Relaxed surfaces of TiHfMnNiSi2 (P21/m)

Miller indices refer to the conventional cell with roughly a = 6.2 Å, b = 3.7 Å, c = 7.3 Å, beta = 90.7°. A slab's termination, or an adsorbate's site, needn't be the most stable one. Unless it was free, the lattice is the bulk crystal's, which may come from another functional.

A (10-1) slab (12 Hf, 12 Mn, 12 Ni, 24 Si and 12 Ti atoms), relaxed in r2SCAN+rVV10:
72
Lattice="3.729 0 0 0 19.0333 0 0 0 28.0251" pbc="T T F"
Si 0.932 5.668 7.426
Si 0.932 15.185 7.426
Ti 2.797 3.814 7.764
Ti 2.797 13.331 7.764
Hf 0.932 8.473 7.957
Hf 0.932 17.99 7.957
Ni 2.797 0.877 8.463
Si 0.932 2.112 8.454
Ni 2.797 10.394 8.463
Si 0.932 11.629 8.454
Mn 2.797 6.447 8.764
Mn 2.797 15.964 8.764
Mn 0.932 4.469 9.596
Mn 0.932 13.986 9.596
Si 2.797 8.614 9.879
Si 2.797 18.13 9.879
Ni 0.932 0.406 10.251
Ni 0.932 9.923 10.251
Hf 2.797 2.445 10.588
Hf 2.797 11.961 10.588
Si 2.797 5.266 10.905
Ti 0.932 7.122 10.875
Si 2.797 14.782 10.905
Ti 0.932 16.639 10.875
Si 0.932 1.504 12.298
Si 0.932 11.021 12.298
Ti 2.797 9.151 12.404
Ti 2.797 18.667 12.404
Hf 0.932 4.307 12.616
Hf 0.932 13.824 12.616
Ni 2.797 6.343 13.034
Ni 2.797 15.859 13.034
Si 0.932 7.629 13.427
Si 0.932 17.145 13.427
Mn 2.797 2.3 13.595
Mn 2.797 11.817 13.595
Mn 0.932 0.371 14.431
Mn 0.932 9.888 14.431
Si 2.797 4.559 14.598
Si 2.797 14.076 14.598
Ni 0.932 5.845 14.991
Ni 0.932 15.361 14.991
Hf 2.797 7.88 15.409
Hf 2.797 17.397 15.409
Ti 0.932 3.037 15.621
Ti 0.932 12.553 15.621
Si 2.797 1.167 15.727
Si 2.797 10.683 15.727
Ti 2.797 5.066 17.15
Si 0.932 6.922 17.121
Ti 2.797 14.582 17.15
Si 0.932 16.439 17.121
Hf 0.932 0.226 17.437
Hf 0.932 9.743 17.437
Ni 2.797 2.265 17.774
Ni 2.797 11.781 17.774
Si 0.932 3.574 18.146
Si 0.932 13.09 18.146
Mn 2.797 7.719 18.429
Mn 2.797 17.235 18.429
Mn 0.932 5.741 19.261
Mn 0.932 15.257 19.261
Si 2.797 0.559 19.571
Ni 0.932 1.794 19.562
Si 2.797 10.076 19.571
Ni 0.932 11.31 19.562
Hf 2.797 3.714 20.068
Hf 2.797 13.231 20.068
Ti 0.932 8.374 20.261
Ti 0.932 17.89 20.261
Si 2.797 6.519 20.599
Si 2.797 16.036 20.599

A (101) slab (12 Hf, 12 Mn, 12 Ni, 24 Si and 12 Ti atoms), relaxed in r2SCAN+rVV10:
72
Lattice="3.729 0 0 0 19.317 0 0 0 27.6558" pbc="T T F"
Si 0.932 0.214 7.482
Si 0.932 9.873 7.482
Hf 2.797 2.143 7.688
Hf 2.797 11.802 7.688
Ti 0.932 7.387 7.812
Ti 0.932 17.045 7.812
Mn 2.797 5.236 8.048
Mn 2.797 14.895 8.048
Si 0.932 3.767 8.647
Si 0.932 13.426 8.647
Ni 2.797 9.393 8.764
Ni 2.797 19.052 8.764
Ni 0.932 1.555 9.525
Si 2.797 7.176 9.54
Ni 0.932 11.213 9.525
Si 2.797 16.835 9.54
Mn 0.932 5.735 10.079
Mn 0.932 15.394 10.079
Ti 2.797 3.627 10.562
Ti 2.797 13.285 10.562
Hf 0.932 8.705 10.732
Hf 0.932 18.363 10.732
Si 2.797 1.04 10.759
Si 2.797 10.698 10.759
Si 0.932 4.459 12.202
Hf 2.797 6.437 12.238
Si 0.932 14.118 12.202
Hf 2.797 16.096 12.238
Ti 0.932 1.88 12.36
Ti 0.932 11.539 12.36
Mn 2.797 9.381 12.839
Mn 2.797 19.04 12.839
Ni 2.797 3.918 13.437
Si 0.932 7.957 13.436
Ni 2.797 13.577 13.437
Si 0.932 17.615 13.436
Si 2.797 1.702 14.22
Ni 0.932 5.74 14.218
Si 2.797 11.36 14.22
Ni 0.932 15.399 14.218
Mn 0.932 0.277 14.817
Mn 0.932 9.936 14.817
Ti 2.797 7.778 15.296
Ti 2.797 17.437 15.296
Hf 0.932 3.221 15.418
Hf 0.932 12.88 15.418
Si 2.797 5.199 15.454
Si 2.797 14.858 15.454
Hf 2.797 0.954 16.924
Si 0.932 8.619 16.896
Hf 2.797 10.612 16.924
Si 0.932 18.277 16.896
Ti 0.932 6.032 17.094
Ti 0.932 15.69 17.094
Mn 2.797 3.923 17.577
Mn 2.797 13.582 17.577
Si 0.932 2.482 18.115
Ni 2.797 8.104 18.131
Si 0.932 12.141 18.115
Ni 2.797 17.762 18.131
Ni 0.932 0.265 18.892
Ni 0.932 9.924 18.892
Si 2.797 5.891 19.008
Si 2.797 15.55 19.008
Mn 0.932 4.422 19.608
Mn 0.932 14.081 19.608
Ti 2.797 2.272 19.844
Ti 2.797 11.93 19.844
Hf 0.932 7.515 19.968
Hf 0.932 17.174 19.968
Si 2.797 9.444 20.174
Si 2.797 19.103 20.174

A (100) slab (8 Hf, 8 Mn, 8 Ni, 16 Si and 8 Ti atoms), relaxed in r2SCAN+rVV10 with the first 18 atoms held:
48
Lattice="3.729 0 0 0 14.4662 0 0 0 26.8588" pbc="T T F"
Mn 0.932 6.79 11.75
Mn 0.932 14.023 11.75
Si 2.797 1.024 12.21
Si 2.797 8.257 12.21
Si 0.932 4.426 12.479
Si 0.932 11.66 12.479
Ni 2.797 3.216 13.066
Ni 2.797 10.449 13.066
Hf 2.797 5.923 13.793
Hf 2.797 13.156 13.793
Hf 0.932 1.404 14.114
Hf 0.932 8.637 14.114
Ni 0.932 4.111 14.84
Ni 0.932 11.344 14.84
Si 2.797 2.901 15.427
Si 2.797 10.134 15.427
Si 0.932 6.303 15.696
Si 0.932 13.536 15.696
Hf 2.797 5.511 7.712
Hf 2.797 12.744 7.712
Hf 0.932 1.218 7.936
Hf 0.932 8.451 7.936
Ni 0.932 4.018 8.692
Ni 0.932 11.251 8.692
Si 2.797 2.829 9.038
Si 2.797 10.062 9.038
Si 0.932 6.204 9.444
Si 0.932 13.437 9.444
Mn 2.797 0.447 9.786
Mn 2.797 7.68 9.786
Ti 2.797 4.855 10.731
Ti 2.797 12.088 10.731
Ti 0.932 2.363 10.91
Ti 0.932 9.596 10.91
Mn 2.797 0.541 16.193
Mn 2.797 7.774 16.193
Ti 2.797 4.959 16.993
Ti 2.797 12.192 16.993
Ti 0.932 2.469 17.261
Ti 0.932 9.702 17.261
Mn 0.932 6.944 18.105
Mn 0.932 14.177 18.105
Si 2.797 1.176 18.571
Si 2.797 8.409 18.571
Si 0.932 4.603 18.799
Si 0.932 11.836 18.799
Ni 2.797 3.391 18.996
Ni 2.797 10.624 18.996

A (20-1) slab (8 Hf, 8 Mn, 8 Ni, 16 Si and 8 Ti atoms, net moment 2 μB), relaxed in r2SCAN+rVV10:
48
Lattice="3.729 0 0 0 15.6895 0 0 0 28.1231" pbc="T T F"
Hf 0.932 11.132 7.721
Si 0.932 8.471 7.977
Ti 2.797 6.899 8.824
Mn 2.797 9.711 9.003
Si 2.797 12.201 9.228
Ni 0.932 13.368 9.606
Si 0.932 5.645 10.082
Hf 0.932 2.542 10.447
Ni 2.797 4.466 10.387
Mn 0.932 8.206 10.423
Si 0.932 15.385 10.731
Ti 0.932 11.109 10.778
Si 2.797 9.373 11.413
Ti 2.797 13.62 11.485
Mn 2.797 0.807 11.822
Hf 2.797 6.606 11.986
Si 2.797 3.208 12.258
Ni 0.932 4.576 12.264
Si 0.932 12.442 12.999
Ni 2.797 11.089 13.052
Mn 0.932 14.924 13.198
Hf 0.932 9.005 13.327
Ti 0.932 2.107 13.63
Si 0.932 6.262 13.905
Si 2.797 0.363 14.218
Ti 2.797 4.519 14.493
Hf 2.797 13.31 14.796
Mn 2.797 7.391 14.925
Si 2.797 9.874 15.124
Ni 0.932 11.226 15.071
Ni 2.797 2.05 15.859
Si 0.932 3.418 15.865
Hf 0.932 0.02 16.138
Mn 0.932 5.819 16.301
Ti 0.932 8.695 16.638
Si 0.932 12.942 16.71
Ti 2.797 11.206 17.345
Si 2.797 6.931 17.392
Ni 0.932 2.159 17.736
Hf 2.797 4.084 17.676
Mn 2.797 14.109 17.7
Si 2.797 0.98 18.041
Ni 2.797 8.947 18.517
Si 0.932 10.114 18.895
Mn 0.932 12.604 19.12
Ti 0.932 15.416 19.299
Si 2.797 13.845 20.146
Hf 2.797 11.183 20.402
